Relaxed crystal structures

Mo2CBi2 (P63/mmc), relaxed in r2SCAN:
{"group": "P6_3/mmc", "cell": {"a": 3.295, "c": 21.931}, "sites": [["Mo", "4f", "1/3", "2/3", 0.0468], ["Bi", "4f", "1/3", "2/3", 0.6525], ["C", "2a", 0, 0, 0]]}

Zr2CSb2 (R-3m), relaxed in r2SCAN:
{"group": "R-3m", "cell": {"a": 3.369, "c": 33.964}, "sites": [["Zr", "6c", 0, 0, 0.3705], ["Sb", "6c", 0, 0, 0.2252], ["C", "3a", 0, 0, 0]]}

Ti2CBi2 (R-3m), relaxed in LDA:
{"group": "R-3m", "cell": {"a": 3.204, "c": 32.186}, "sites": [["Ti", "6c", 0, 0, 0.3664], ["Bi", "6c", 0, 0, 0.2258], ["C", "3a", 0, 0, 0]]}

Ti3Cd2C2 (R-3m), relaxed in r2SCAN:
{"group": "R-3m", "cell": {"a": 3.1, "c": 36.269}, "sites": [["Ti", "3a", 0, 0, 0], ["Ti", "6c", 0, 0, 0.2688], ["C", "6c", 0, 0, 0.3691], ["Cd", "6c", 0, 0, 0.1317]]}

Ti3Hg4C2 (R-3m), relaxed in r2SCAN:
{"group": "R-3m", "cell": {"a": 3.16, "c": 50.794}, "sites": [["Ti", "3a", 0, 0, 0], ["Ti", "6c", 0, 0, 0.2882], ["C", "6c", 0, 0, 0.3588], ["Hg", "6c", 0, 0, 0.0907], ["Hg", "6c", 0, 0, 0.1921]]}

Hf4Hg4C3 (R-3m), relaxed in r2SCAN:
{"group": "R-3m", "cell": {"a": 3.322, "c": 58.678}, "sites": [["Hf", "6c", 0, 0, 0.3115], ["Hf", "6c", 0, 0, 0.0656], ["C", "3a", 0, 0, 0], ["C", "6c", 0, 0, 0.3799], ["Hg", "6c", 0, 0, 0.2278], ["Hg", "6c", 0, 0, 0.1464]]}

Hf6Hg4C5 (R-3m), relaxed in r2SCAN:
{"group": "R-3m", "cell": {"a": 3.311, "c": 74.858}, "sites": [["Hf", "6c", 0, 0, 0.3509], ["Hf", "6c", 0, 0, 0.0525], ["Hf", "6c", 0, 0, 0.2462], ["C", "3a", 0, 0, 0], ["C", "6c", 0, 0, 0.2975], ["C", "6c", 0, 0, 0.4054], ["Hg", "6c", 0, 0, 0.1184], ["Hg", "6c", 0, 0, 0.1827]]}

Hf6Hg4C5 (R-3m), relaxed in r2SCAN:
{"group": "R-3m", "cell": {"a": 3.31, "c": 150.816}, "sites": [["Hf", "6c", 0, 0, 0.3569], ["Hf", "6c", 0, 0, 0.2925], ["Hf", "6c", 0, 0, 0.0582], ["Hf", "6c", 0, 0, 0.4089], ["Hf", "6c", 0, 0, 0.2404], ["Hf", "6c", 0, 0, 0.1101], ["C", "6c", 0, 0, 0.0311], ["C", "6c", 0, 0, 0.3824], ["C", "6c", 0, 0, 0.2665], ["C", "6c", 0, 0, 0.0846], ["C", "6c", 0, 0, 0.436], ["Hg", "6c", 0, 0, 0.3254], ["Hg", "6c", 0, 0, 0.2078], ["Hg", "6c", 0, 0, 0.1419], ["Hg", "6c", 0, 0, 0.1749]]}
